Relaxed point defects in Cu2Al2TeSe3 (C2)

Each is one defect in a periodic cell, named by the atoms that it adds and removes. Nearby atoms may have rearranged, and its site needn't be the most stable one. Unless it was free, the lattice is the bulk crystal's, which may come from another functional.

Cu in place of one Al atom (Al11Cu13Se18Te6, charge -1, atomic moments summing to 0.8 μB), relaxed in r2SCAN:
48
Lattice="-3.7512 8.5601 -5.1257 3.7512 8.5601 5.1257 5.0856 0 -10.2283" pbc="T T T"
Se 2.593 4.368 -11.546
Se 2.577 10.054 -11.52
Cu 0.808 8.56 -10.91
Te 5.079 1.508 -10.155
Te 5.067 12.873 -10.24
Cu 3.106 11.353 -9.565
Cu 3.085 5.701 -9.528
Se 1.279 7.22 -8.923
Cu 5.773 3.007 -8.191
Al 5.726 8.664 -8.225
Al 5.72 14.395 -8.243
Se 3.815 4.335 -7.723
Se 3.817 15.769 -7.68
Se 3.828 10.043 -7.649
Al 1.943 3.034 -7.131
Al 1.906 8.695 -7.112
Al 1.915 14.407 -7.128
Se 0.024 4.348 -6.412
Se 6.341 7.174 -6.423
Se 0.038 10.072 -6.408
Cu 4.486 5.654 -5.843
Cu -1.823 8.589 -5.774
Cu 4.55 11.409 -5.778
Te 2.547 1.471 -5.124
Te 2.54 7.152 -5.109
Te 2.571 12.889 -5.114
Cu 6.883 8.557 -4.482
Cu 0.539 5.704 -4.438
Cu 0.568 11.457 -4.439
Se 5.047 4.353 -3.81
Se -1.257 7.23 -3.804
Se 5.047 10.064 -3.8
Al 3.171 2.989 -3.113
Al 3.176 8.711 -3.109
Al 3.176 14.406 -3.089
Se 1.265 4.347 -2.555
Se 1.254 10.053 -2.57
Se 1.285 15.787 -2.541
Al -0.621 14.366 -2.075
Al -0.624 2.943 -1.962
Al -0.685 8.718 -1.948
Se 3.807 7.227 -1.305
Cu 2.021 5.691 -0.655
Cu 1.953 11.39 -0.677
Te 0.014 7.14 -0.001
Cu 4.321 8.563 0.686
Se 2.521 4.376 1.278
Se 2.491 10.061 1.31

Al in place of one Se atom (Al13Cu12Se17Te6, charge +1), loosely relaxed in r2SCAN:
48
Lattice="-3.7512 8.5601 -5.1257 3.7512 8.5601 5.1257 5.0856 0 -10.2283" pbc="T T T"
Se 2.619 9.994 -11.486
Cu 0.724 8.567 -10.986
Te 5.108 7.04 -10.173
Te 5.063 1.741 -9.938
Cu 2.865 5.911 -9.86
Cu 3.107 11.352 -9.542
Se 1.149 7.259 -8.963
Al 5.704 14.359 -8.302
Al 5.736 8.656 -8.185
Al 3.522 4.667 -7.874
Al 5.884 3.351 -7.81
Se 3.805 9.998 -7.682
Se 3.815 15.723 -7.712
Al 1.611 3.036 -7.311
Al 1.898 8.647 -7.115
Al 1.924 14.347 -7.141
Se 6.279 12.871 -6.477
Se 6.441 7.235 -6.363
Se 0.023 10.031 -6.435
Cu 4.977 5.269 -6.119
Cu 4.498 11.347 -5.806
Cu -1.886 8.685 -5.663
Te 2.526 1.554 -5.296
Te 2.677 6.892 -5.32
Te 2.552 12.846 -5.116
Cu 0.579 5.665 -4.501
Cu 6.937 8.633 -4.411
Cu 0.628 11.306 -4.44
Se -1.247 7.169 -3.852
Se 4.949 9.94 -3.893
Se 5.052 4.303 -3.835
Se -1.064 12.933 -3.807
Al 3.162 2.933 -3.168
Al 3.173 8.475 -3.215
Al 3.053 14.41 -3.102
Se 1.272 4.313 -2.588
Se 1.291 9.874 -2.606
Se 1.282 15.924 -2.529
Al -0.656 8.597 -2.007
Al -0.532 14.457 -2.025
Al -0.613 2.957 -1.941
Se 3.804 7.146 -1.309
Se 3.556 12.902 -1.291
Cu 2.023 5.611 -0.676
Cu 1.881 11.247 -0.693
Te -0.027 12.825 -0.051
Cu 4.347 8.59 0.603
Se 2.508 10.033 1.341

Al in place of one Se atom (Al13Cu12Se17Te6, charge +3), relaxed in r2SCAN:
48
Lattice="-3.7512 8.5601 -5.1257 3.7512 8.5601 5.1257 5.0856 0 -10.2283" pbc="T T T"
Se 2.587 10.021 -11.533
Cu 0.754 8.533 -10.956
Te 5.063 1.48 -10.167
Cu 2.939 5.858 -9.777
Cu 3.115 11.344 -9.584
Se 1.21 7.212 -8.946
Al 5.718 8.691 -8.252
Al 5.697 14.352 -8.262
Al 5.863 3.017 -8.206
Al 3.824 4.833 -7.711
Se 3.805 10.027 -7.695
Se 3.803 15.718 -7.696
Al 1.761 3.032 -7.192
Al 1.892 8.69 -7.138
Al 1.911 14.348 -7.13
Se 6.397 7.206 -6.447
Se -0.002 10.023 -6.44
Se 6.301 12.86 -6.424
Cu -1.817 8.542 -5.776
Cu 4.504 11.339 -5.804
Cu 4.665 5.858 -5.613
Te 2.547 1.488 -5.228
Te 2.496 7.064 -5.174
Te 2.549 12.818 -5.125
Cu 0.503 5.641 -4.459
Cu 0.622 11.309 -4.474
Cu 6.849 8.532 -4.44
Se -1.273 7.17 -3.855
Se 5.027 10.022 -3.856
Se -1.118 12.89 -3.896
Se 5.061 4.296 -3.843
Al 3.152 2.945 -3.149
Al 3.194 8.617 -3.13
Al 3.092 14.365 -3.113
Se 1.261 4.321 -2.583
Se 1.264 9.959 -2.578
Se 1.261 15.821 -2.584
Al -0.566 14.361 -2.051
Al -0.627 2.945 -2.015
Al -0.666 8.615 -2.033
Se 3.799 7.169 -1.309
Se 3.652 12.896 -1.272
Cu 2.024 5.634 -0.705
Cu 1.914 11.316 -0.689
Te 0.032 7.055 0.016
Te -0.017 12.82 -0.038
Cu 4.34 8.544 0.61
Se 2.525 10.024 1.278

Al in place of one Se atom (Al13Cu12Se17Te6, charge -1), loosely relaxed in r2SCAN:
48
Lattice="-3.7512 8.5601 -5.1257 3.7512 8.5601 5.1257 5.0856 0 -10.2283" pbc="T T T"
Se 2.629 4.382 -11.601
Al 2.508 10.187 -11.309
Cu 0.758 8.542 -10.727
Te 4.962 12.762 -10.287
Cu 3.141 5.808 -9.682
Cu 2.974 11.39 -9.293
Se 1.3 7.186 -8.853
Al 5.755 8.658 -8.28
Al 5.736 14.358 -8.324
Al 5.789 3.102 -8.137
Se 3.757 4.479 -7.791
Se 3.902 10.027 -7.555
Se 3.937 15.842 -7.637
Al 1.962 3.047 -7.166
Al 1.942 8.714 -7.097
Al 1.973 14.515 -7.09
Se 6.388 7.212 -6.434
Se 0.08 10.094 -6.437
Cu 4.532 5.717 -5.872
Cu -1.753 8.581 -5.788
Cu 4.624 11.445 -5.737
Te 2.555 1.525 -5.122
Te 2.573 7.171 -5.104
Te 2.612 12.911 -5.14
Cu 0.614 5.637 -4.509
Cu 6.967 8.552 -4.469
Cu 0.63 11.441 -4.467
Se -1.216 7.106 -3.928
Se 5.042 4.499 -3.773
Se 5.137 10.06 -3.811
Al 3.237 3.035 -3.108
Al 3.224 8.745 -3.135
Al 3.179 14.388 -3.079
Se 1.308 4.357 -2.585
Se 1.296 10.033 -2.632
Se 1.289 15.775 -2.545
Al -0.77 8.733 -2.108
Al -0.622 14.375 -2.071
Al -0.594 2.977 -2.014
Se 3.855 7.303 -1.289
Se 3.768 12.855 -1.314
Cu 2.057 5.749 -0.748
Cu 1.929 11.371 -0.725
Te 0.082 7.188 -0.088
Te 0.06 1.538 0.014
Cu 4.331 8.604 0.711
Se 2.575 4.428 1.191
Se 2.502 10.09 1.283

Al in place of one Se atom (Al13Cu12Se17Te6, charge -3), loosely relaxed in r2SCAN:
48
Lattice="-3.7512 8.5601 -5.1257 3.7512 8.5601 5.1257 5.0856 0 -10.2283" pbc="T T T"
Se 2.615 4.426 -11.606
Al 2.372 10.038 -11.128
Cu 0.733 8.4 -11.012
Te 5.057 12.85 -10.205
Cu 3.1 5.801 -9.63
Cu 3.087 11.417 -9.396
Se 1.221 7.208 -8.928
Al 5.715 8.636 -8.26
Al 5.786 14.487 -8.313
Al 5.807 2.883 -7.965
Se 3.752 4.406 -7.788
Se 3.755 15.698 -7.759
Se 3.905 10.052 -7.545
Al 1.934 8.719 -7.18
Al 1.962 3.01 -7.112
Al 1.857 14.403 -7.134
Se 0.031 4.294 -6.392
Se 6.359 7.163 -6.441
Se 0.07 10.073 -6.447
Cu 4.505 5.65 -5.866
Cu -1.776 8.569 -5.786
Cu 4.615 11.472 -5.729
Te 2.575 7.185 -5.15
Te 2.503 1.412 -5.127
Te 2.583 12.903 -5.117
Cu 0.607 5.685 -4.47
Cu 6.932 8.55 -4.509
Cu 0.61 11.415 -4.44
Se -1.152 7.231 -3.859
Se 4.999 4.38 -3.801
Se 5.134 10.067 -3.8
Al 3.175 2.955 -3.153
Al 3.233 8.733 -3.146
Al 3.181 14.375 -3.047
Se 1.28 4.328 -2.573
Se 1.349 10.039 -2.608
Se 1.261 15.747 -2.542
Al -0.644 2.961 -1.999
Al -0.839 8.937 -2.019
Al -0.628 14.324 -2.038
Se 3.783 7.248 -1.301
Cu 1.99 5.698 -0.678
Cu 1.925 11.372 -0.693
Te 0.036 7.191 -0.065
Te 0.034 1.524 0.013
Cu 4.27 8.549 0.706
Se 2.526 4.352 1.255
Se 2.465 10.06 1.301

Al in place of one Se atom (Al13Cu12Se17Te6, charge +2, atomic moments summing to 0.7 μB), relaxed in r2SCAN:
48
Lattice="-3.7512 8.5601 -5.1257 3.7512 8.5601 5.1257 5.0856 0 -10.2283" pbc="T T T"
Se 2.606 10.007 -11.529
Cu 0.739 8.557 -10.965
Te 5.048 12.823 -10.265
Te 5.103 7.029 -10.184
Te 5.072 1.534 -10.121
Cu 2.917 5.827 -9.742
Cu 3.1 11.335 -9.576
Se 1.186 7.229 -8.965
Al 5.696 14.348 -8.266
Al 5.725 8.677 -8.24
Al 5.887 3.097 -8.138
Al 3.811 4.711 -7.696
Se 3.806 10.011 -7.696
Se 3.806 15.719 -7.694
Al 1.729 3.101 -7.256
Al 1.887 8.676 -7.151
Al 1.916 14.347 -7.127
Se 0.008 10.026 -6.454
Se 6.43 7.229 -6.428
Se 6.305 12.859 -6.435
Cu -1.829 8.57 -5.762
Cu 4.515 11.335 -5.815
Cu 4.698 5.832 -5.646
Te 2.538 1.536 -5.273
Te 2.512 7.031 -5.203
Te 2.567 12.823 -5.127
Cu 0.501 5.634 -4.47
Cu 0.646 11.292 -4.477
Cu 6.873 8.552 -4.425
Se -1.274 7.164 -3.851
Se 5.008 10.007 -3.862
Se -1.067 12.895 -3.88
Se 5.058 4.299 -3.833
Al 3.148 2.941 -3.168
Al 3.191 8.591 -3.151
Al 3.078 14.386 -3.115
Se 1.262 4.317 -2.584
Se 1.263 9.926 -2.583
Se 1.262 15.854 -2.584
Al -0.551 14.382 -2.051
Al -0.622 2.941 -1.997
Al -0.663 8.589 -2.011
Se 3.801 7.163 -1.313
Se 3.596 12.898 -1.288
Cu 2.025 5.63 -0.696
Cu 1.883 11.295 -0.69
Cu 4.351 8.572 0.595
Se 2.516 10.029 1.288

Al in place of one Se atom (Al13Cu12Se17Te6, charge -2, atomic moments summing to 0.4 μB), loosely relaxed in r2SCAN:
48
Lattice="-3.7512 8.5601 -5.1257 3.7512 8.5601 5.1257 5.0856 0 -10.2283" pbc="T T T"
Se 2.636 4.414 -11.611
Al 2.461 10.125 -11.248
Cu 0.748 8.507 -10.844
Te 5.012 12.81 -10.242
Cu 3.13 5.817 -9.669
Cu 3.02 11.388 -9.33
Se 1.273 7.21 -8.89
Al 5.743 8.659 -8.272
Al 5.771 14.423 -8.335
Al 5.794 3.017 -8.07
Se 3.762 4.462 -7.795
Se 3.871 15.789 -7.687
Se 3.917 10.05 -7.54
Al 1.973 3.04 -7.141
Al 1.951 8.727 -7.139
Al 1.941 14.474 -7.124
Se 0.029 4.303 -6.429
Se 6.387 7.2 -6.44
Se 0.086 10.094 -6.444
Cu 4.533 5.7 -5.872
Cu -1.752 8.583 -5.79
Cu 4.636 11.472 -5.724
Te 2.533 1.49 -5.12
Te 2.582 7.183 -5.126
Te 2.61 12.922 -5.135
Cu 0.616 5.661 -4.501
Cu 6.963 8.554 -4.484
Cu 0.631 11.444 -4.461
Se -1.171 7.174 -3.895
Se 5.034 4.452 -3.791
Se 5.152 10.072 -3.806
Al 3.219 3.011 -3.131
Al 3.244 8.746 -3.145
Al 3.189 14.396 -3.07
Se 1.306 4.361 -2.581
Se 1.337 10.043 -2.629
Se 1.284 15.77 -2.546
Al -0.781 8.833 -2.065
Al -0.613 14.354 -2.051
Al -0.604 2.981 -2.016
Se 3.842 7.285 -1.301
Cu 2.044 5.741 -0.718
Cu 1.929 11.379 -0.715
Te 0.074 7.198 -0.08
Te 0.055 1.54 0.003
Cu 4.313 8.59 0.708
Se 2.561 4.404 1.219
Se 2.492 10.085 1.288

Al in place of one Te atom (Al13Cu12Se18Te5, charge +3), relaxed in r2SCAN:
48
Lattice="-3.7512 8.5601 -5.1257 3.7512 8.5601 5.1257 5.0856 0 -10.2283" pbc="T T T"
Se 2.506 9.888 -11.605
Se 2.56 4.295 -11.506
Cu 0.667 8.486 -10.846
Cu 3.016 11.433 -9.811
Cu 3.072 5.772 -9.676
Se 1.302 7.219 -8.917
Al 5.608 8.786 -8.317
Al 5.734 14.34 -8.218
Se 3.788 4.336 -7.835
Se 3.717 10.144 -7.759
Se 3.856 15.762 -7.67
Al 5.937 3.493 -7.322
Al 1.916 2.99 -7.108
Al 1.896 8.703 -7.1
Al 1.899 14.419 -7.111
Se 6.414 7.314 -6.475
Se 0.052 4.369 -6.406
Se -0.026 10.059 -6.377
Cu 4.607 5.522 -5.899
Cu -1.675 8.375 -5.832
Cu 4.435 11.404 -5.827
Te 2.64 7.11 -5.166
Te 2.521 1.471 -5.114
Te 2.501 12.896 -5.102
Cu 0.619 5.704 -4.427
Cu 6.727 8.422 -4.367
Cu 0.541 11.41 -4.435
Se 5.089 10.097 -3.869
Se 5.026 4.357 -3.791
Se -1.248 7.186 -3.823
Al 3.227 8.659 -3.154
Al 3.145 2.98 -3.106
Al 3.24 14.388 -3.111
Se 1.314 10.033 -2.629
Se 1.258 15.823 -2.637
Se 1.255 4.343 -2.497
Al -0.663 2.975 -2.071
Al -0.572 14.391 -2.066
Al -0.573 8.702 -2.029
Se 3.796 7.224 -1.297
Cu 1.972 11.432 -0.806
Cu 2.002 5.72 -0.654
Te 0.01 7.163 -0.029
Te -0.003 12.873 -0.045
Cu 4.234 8.637 0.647
Se 2.429 10.11 1.228
Se 2.467 4.333 1.342
Al 3.516 9.172 4.417

Al in place of one Te atom (Al13Cu12Se18Te5, charge -1, atomic moments summing to 0.9 μB), relaxed in r2SCAN:
48
Lattice="-3.7512 8.5601 -5.1257 3.7512 8.5601 5.1257 5.0856 0 -10.2283" pbc="T T T"
Se 2.618 4.349 -11.554
Se 2.626 10.087 -11.432
Cu 0.798 8.583 -10.9
Cu 3.096 5.668 -9.552
Cu 3.135 11.446 -9.492
Se 1.302 7.219 -8.929
Al 5.696 2.779 -8.318
Al 5.739 8.712 -8.268
Al 5.734 14.401 -8.198
Se 3.856 4.333 -7.675
Se 3.823 15.784 -7.658
Se 3.836 10.062 -7.643
Al 1.937 3.028 -7.127
Al 1.908 8.717 -7.12
Al 1.911 14.42 -7.113
Se 0.043 4.383 -6.434
Se 6.347 7.243 -6.428
Se 0.02 10.078 -6.432
Cu 4.533 5.713 -5.808
Cu -1.792 8.556 -5.795
Cu 4.558 11.439 -5.777
Te 2.541 1.483 -5.121
Te 2.542 7.173 -5.118
Te 2.544 12.875 -5.12
Cu 0.531 11.44 -4.46
Cu 0.553 5.711 -4.426
Cu 6.88 8.556 -4.438
Se 5.044 4.383 -3.803
Se -1.26 7.243 -3.807
Se 5.066 10.077 -3.804
Al 3.15 3.026 -3.112
Al 3.178 8.716 -3.116
Al 3.176 14.42 -3.124
Se 1.232 4.331 -2.561
Se 1.251 10.062 -2.594
Se 1.265 15.784 -2.577
Al -0.651 8.712 -1.967
Al -0.647 14.402 -2.038
Al -0.608 2.779 -1.918
Se 3.784 7.219 -1.306
Cu 1.991 5.667 -0.683
Cu 1.953 11.446 -0.745
Al 0 1.291 -0.004
Te 0.001 7.144 -0.003
Te 0.001 12.92 -0.004
Cu 4.288 8.583 0.666
Se 2.461 10.087 1.195
Se 2.469 4.349 1.318

Al in place of one Te atom (Al13Cu12Se18Te5, charge -3), relaxed in r2SCAN:
48
Lattice="-3.7512 8.5601 -5.1257 3.7512 8.5601 5.1257 5.0856 0 -10.2283" pbc="T T T"
Se 2.595 4.381 -11.579
Se 2.548 10.105 -11.565
Cu 0.782 8.569 -10.961
Cu 3.073 5.677 -9.581
Cu 3.126 11.372 -9.595
Se 1.274 7.218 -8.962
Al 5.55 2.803 -8.638
Al 5.811 8.693 -8.276
Al 5.705 14.416 -8.221
Se 3.787 4.346 -7.688
Se 3.881 10.039 -7.713
Se 3.748 15.741 -7.678
Al 1.91 3.003 -7.157
Al 1.939 8.724 -7.174
Al 1.889 14.362 -7.12
Se 0.07 10.052 -6.466
Se 0.016 4.342 -6.447
Se 6.315 7.202 -6.435
Cu 4.507 5.702 -5.821
Cu -1.766 8.592 -5.829
Cu 4.574 11.415 -5.839
Te 2.529 1.474 -5.141
Te 2.535 7.199 -5.141
Te 2.526 12.789 -5.142
Cu 0.589 5.668 -4.462
Cu 6.879 8.682 -4.379
Cu 0.48 11.413 -4.445
Se 5.046 4.343 -3.836
Se -1.226 7.169 -3.83
Se 4.988 10.069 -3.812
Al 3.177 14.361 -3.164
Al 3.158 2.994 -3.121
Al 3.123 8.725 -3.106
Se 1.282 4.339 -2.584
Se 1.181 10.041 -2.572
Se 1.327 15.743 -2.598
Al -0.642 14.43 -2.066
Al -0.746 8.694 -2.007
Al -0.5 2.806 -1.645
Se 3.791 7.218 -1.32
Cu 1.992 5.677 -0.698
Cu 1.931 11.375 -0.685
Al 0.018 1.061 -0.039
Te -0.013 7.156 -0.028
Te -0.016 12.917 -0.032
Cu 4.278 8.565 0.683
Se 2.467 4.387 1.304
Se 2.514 10.109 1.277

Al in place of one Te atom (Al13Cu12Se18Te5, charge +2, atomic moments summing to 0.5 μB), relaxed in r2SCAN:
48
Lattice="-3.7512 8.5601 -5.1257 3.7512 8.5601 5.1257 5.0856 0 -10.2283" pbc="T T T"
Se 2.511 9.886 -11.649
Cu 0.673 8.493 -10.86
Cu 3.019 11.431 -9.832
Cu 3.064 5.771 -9.688
Se 1.284 7.212 -8.925
Al 5.642 8.772 -8.304
Al 5.725 14.335 -8.226
Se 3.793 4.308 -7.863
Se 3.717 10.125 -7.785
Se 3.835 15.728 -7.66
Al 5.97 3.546 -7.273
Al 1.907 2.99 -7.135
Al 1.876 8.706 -7.118
Al 1.891 14.381 -7.123
Se 6.366 7.277 -6.47
Se 0.038 4.36 -6.438
Se -0.046 10.06 -6.379
Se 6.298 12.869 -6.406
Cu 4.626 5.549 -5.943
Cu 4.452 11.382 -5.854
Cu -1.725 8.396 -5.764
Te 2.626 7.107 -5.189
Te 2.512 1.47 -5.138
Te 2.508 12.872 -5.114
Cu 0.64 5.66 -4.452
Cu 6.773 8.398 -4.39
Cu 0.535 11.415 -4.447
Se 5.109 10.076 -3.887
Se 5.004 4.338 -3.815
Se -1.219 7.137 -3.814
Al 3.23 8.652 -3.176
Al 3.117 2.973 -3.111
Al 3.188 14.402 -3.126
Se 1.317 10.031 -2.637
Se 1.278 15.856 -2.625
Se 1.238 4.328 -2.516
Al -0.57 14.462 -2.064
Al -0.669 2.917 -2
Al -0.561 8.678 -2.044
Se 3.787 7.2 -1.324
Cu 1.972 11.409 -0.778
Cu 1.98 5.698 -0.674
Al -0.109 0.946 -0.275
Te -0.009 12.884 -0.072
Te 0.007 7.166 -0.026
Cu 4.234 8.61 0.602
Se 2.438 10.098 1.228
Se 2.48 4.36 1.354

Al in place of one Te atom (Al13Cu12Se18Te5, charge -2, atomic moments summing to 0.4 μB), loosely relaxed in r2SCAN:
48
Lattice="-3.7512 8.5601 -5.1257 3.7512 8.5601 5.1257 5.0856 0 -10.2283" pbc="T T T"
Se 2.577 4.39 -11.562
Se 2.594 10.109 -11.536
Cu 0.797 8.596 -10.946
Cu 3.081 5.695 -9.566
Cu 3.122 11.394 -9.563
Se 1.274 7.229 -8.956
Al 5.649 2.84 -8.51
Al 5.755 8.709 -8.273
Al 5.712 14.413 -8.223
Se 3.811 4.345 -7.696
Se 3.827 10.048 -7.68
Se 3.778 15.749 -7.662
Al 1.93 2.999 -7.172
Al 1.883 8.72 -7.14
Al 1.895 14.378 -7.12
Se 0.033 4.344 -6.464
Se 6.291 7.174 -6.468
Se -0.03 10.03 -6.427
Cu 4.488 5.671 -5.809
Cu -1.847 8.469 -5.781
Cu 4.565 11.411 -5.809
Te 2.532 1.482 -5.142
Te 2.532 7.184 -5.14
Te 2.533 12.816 -5.139
Cu 0.587 5.662 -4.47
Cu 6.908 8.47 -4.494
Cu 0.505 11.41 -4.463
Se 5.033 4.343 -3.815
Se -1.219 7.17 -3.812
Se 5.098 10.031 -3.848
Al 3.174 14.379 -3.161
Al 3.138 2.995 -3.106
Al 3.184 8.719 -3.139
Se 1.258 4.341 -2.577
Se 1.243 10.048 -2.594
Se 1.291 15.748 -2.618
Al -0.642 14.413 -2.057
Al -0.687 8.707 -2.007
Al -0.585 2.839 -1.769
Se 3.795 7.227 -1.325
Cu 1.989 5.694 -0.708
Cu 1.943 11.401 -0.713
Al -0.009 1.187 -0.026
Te -0.009 7.168 -0.025
Te -0.013 12.914 -0.025
Cu 4.271 8.594 0.666
Se 2.49 4.388 1.285
Se 2.475 10.11 1.256

Al in place of one Cu atom (Al13Cu11Se18Te6, charge +2), loosely relaxed in r2SCAN:
48
Lattice="-3.7512 8.5601 -5.1257 3.7512 8.5601 5.1257 5.0856 0 -10.2283" pbc="T T T"
Se 2.596 4.333 -11.531
Se 2.578 10.052 -11.53
Al 0.748 8.581 -10.91
Te 5.072 12.868 -10.23
Cu 3.113 5.695 -9.6
Cu 3.091 11.412 -9.533
Se 1.293 7.237 -8.951
Al 5.679 3.038 -8.286
Al 5.747 8.694 -8.217
Al 5.8 14.345 -8.236
Se 3.797 4.388 -7.673
Se 3.839 10.072 -7.686
Se 3.839 15.759 -7.66
Al 1.884 3.024 -7.213
Al 1.946 8.76 -7.07
Al 1.846 14.386 -7.077
Se 0.04 4.364 -6.436
Se 6.34 7.225 -6.384
Se 0.039 10.065 -6.415
Cu 4.529 5.727 -5.789
Cu -1.756 8.544 -5.798
Cu 4.536 11.394 -5.793
Te 2.497 1.501 -5.108
Te 2.529 7.158 -5.127
Te 2.545 12.846 -5.123
Cu 0.562 5.682 -4.451
Cu 6.86 8.583 -4.431
Cu 0.548 11.398 -4.439
Se 5.057 4.388 -3.82
Se -1.235 7.202 -3.836
Se 5.034 10.048 -3.826
Al 3.151 8.694 -3.123
Al 3.107 14.37 -3.12
Al 3.221 3.037 -3.049
Se 1.277 4.347 -2.571
Se 1.256 10.068 -2.552
Se 1.266 15.773 -2.547
Al -0.617 2.969 -2.01
Al -0.571 8.623 -2.009
Al -0.648 14.41 -1.994
Se 3.769 7.222 -1.292
Cu 1.99 5.667 -0.672
Cu 1.983 11.41 -0.669
Te 0.017 1.446 -0.001
Te 0.019 7.145 0.019
Cu 4.289 8.516 0.692
Se 2.504 4.352 1.321
Se 2.518 10.066 1.292

Al in place of one Cu atom (Al13Cu11Se18Te6, charge +1, atomic moments summing to 0.4 μB), loosely relaxed in r2SCAN:
48
Lattice="-3.7512 8.5601 -5.1257 3.7512 8.5601 5.1257 5.0856 0 -10.2283" pbc="T T T"
Se 2.654 10.269 -11.601
Se 2.579 4.348 -11.538
Al 1.109 8.37 -10.998
Te 5.057 7.176 -10.249
Cu 3.076 5.719 -9.593
Cu 3.121 11.461 -9.509
Se 1.244 7.146 -8.785
Al 5.71 3.126 -8.328
Al 5.729 8.68 -8.236
Al 5.747 14.427 -8.19
Se 3.783 4.394 -7.684
Se 3.814 10.05 -7.687
Se 3.715 15.735 -7.748
Al 1.929 2.965 -7.152
Al 1.804 14.376 -7.096
Al 1.92 8.725 -7.034
Se 0.048 4.275 -6.368
Se 6.312 7.212 -6.406
Se 0.031 10.072 -6.396
Cu 4.507 5.705 -5.783
Cu -1.774 8.56 -5.786
Cu 4.513 11.401 -5.808
Te 2.679 1.364 -5.162
Te 2.533 7.157 -5.078
Te 2.544 12.873 -5.111
Cu 0.544 5.688 -4.45
Cu 6.823 8.607 -4.476
Cu 0.553 11.431 -4.441
Se 5.019 4.356 -3.816
Se -1.248 7.226 -3.825
Se 5.016 10.075 -3.825
Al 3.199 2.956 -3.105
Al 3.149 8.717 -3.101
Al 3.102 14.314 -3.022
Se 1.279 4.314 -2.594
Se 1.249 10.083 -2.557
Se 1.263 15.763 -2.526
Al -0.641 2.974 -2.023
Al -0.644 8.706 -2.017
Al -0.652 14.412 -1.985
Se 3.758 7.239 -1.284
Cu 1.951 5.713 -0.729
Cu 1.953 11.362 -0.631
Te -0.001 1.477 -0.001
Te 0.02 12.9 0.027
Cu 4.383 8.525 0.68
Se 2.524 4.437 1.261
Se 2.538 10.023 1.303

One Cu vacancy (Al24Cu23Se36Te12, charge -1), relaxed in r2SCAN:
95
Lattice="-1.2084 8.5601 -10.2399 12.5881 -5.7068 0.0232 -7.5024 -5.7068 -10.2515" pbc="T T T"
Se 0.095 -1.342 -19.162
Se -6.21 1.509 -19.179
Se -3.682 -1.357 -17.93
Se 2.608 -4.167 -17.846
Al -5.627 3.036 -17.371
Al 0.73 0.097 -17.296
Se 5.091 -1.365 -16.671
Se -1.158 1.493 -16.658
Cu -2.988 -0.003 -16.04
Te 1.489 -1.476 -15.4
Te -4.967 1.467 -15.383
Cu -0.573 -2.816 -14.712
Cu -6.985 0.041 -14.681
Cu 5.633 -0.036 -14.714
Cu -0.649 2.843 -14.688
Se 3.798 -4.173 -14.057
Se -2.432 -1.35 -14.071
Se -2.455 4.361 -14.06
Se 3.839 1.495 -14.046
Al -4.311 -2.703 -13.363
Al 1.955 0.089 -13.405
Al -4.337 2.991 -13.376
Al 2.009 -5.559 -13.336
Se 0.067 -4.208 -12.805
Se 6.342 -1.362 -12.792
Se -6.226 -1.344 -12.822
Se 0.076 1.493 -12.806
Al 4.427 -2.752 -12.25
Al -1.837 0.143 -12.258
Al 4.459 -8.42 -12.221
Al -1.834 -5.56 -12.242
Al 4.448 2.975 -12.238
Al -1.847 5.841 -12.239
Se -3.705 1.512 -11.557
Se 2.579 -7.07 -11.522
Se -3.71 -4.197 -11.546
Se 2.585 -1.341 -11.533
Se 8.877 1.507 -11.52
Se 2.587 4.358 -11.536
Cu 0.769 -8.577 -10.897
Cu -5.527 -5.706 -10.914
Cu 7.067 -5.702 -10.912
Cu 0.775 -2.86 -10.919
Cu 7.064 -0.017 -10.91
Cu 0.771 2.845 -10.921
Te 5.083 -9.946 -10.216
Te -1.208 -7.1 -10.239
Te 5.09 -4.244 -10.221
Te -1.203 -1.385 -10.244
Te 5.091 1.459 -10.223
Te -1.199 4.319 -10.238
Cu 3.109 -5.717 -9.557
Cu -3.184 -2.853 -9.568
Cu 3.103 -0.005 -9.561
Cu -3.186 2.851 -9.577
Cu 3.096 5.706 -9.56
Cu 9.405 2.816 -9.512
Se 7.601 -7.035 -8.937
Se 1.3 -4.2 -8.936
Se 7.592 -1.35 -8.921
Se 1.301 1.514 -8.933
Al 5.756 -8.429 -8.198
Al -0.561 -5.578 -8.228
Al 5.73 -2.719 -8.221
Al -0.569 0.145 -8.241
Al 5.742 2.988 -8.216
Al -0.623 5.887 -8.226
Se 3.821 -7.068 -7.677
Se -2.464 -4.209 -7.686
Se 3.819 -1.352 -7.667
Se -2.474 1.506 -7.679
Al 8.205 -5.57 -7.107
Al 1.91 -2.717 -7.119
Al 8.245 0.155 -7.125
Al 1.897 3.011 -7.118
Se 6.337 -4.201 -6.399
Se 0.043 -1.341 -6.422
Se 6.346 1.499 -6.406
Se 0.037 4.381 -6.422
Cu 4.528 -5.726 -5.785
Cu -1.773 -2.853 -5.797
Cu 10.817 -2.84 -5.768
Cu 4.53 0.005 -5.783
Te 8.832 -7.102 -5.1
Te 2.547 -4.249 -5.116
Te 8.836 -1.38 -5.095
Te 2.546 1.472 -5.116
Cu 6.865 -2.853 -4.426
Cu 0.566 0.003 -4.445
Se 11.345 -4.194 -3.795
Se 5.047 -1.345 -3.804
Al 9.479 -5.571 -3.1
Al 3.18 -2.716 -3.111
Se 1.272 -1.351 -2.557
Se 7.566 -4.213 -2.54
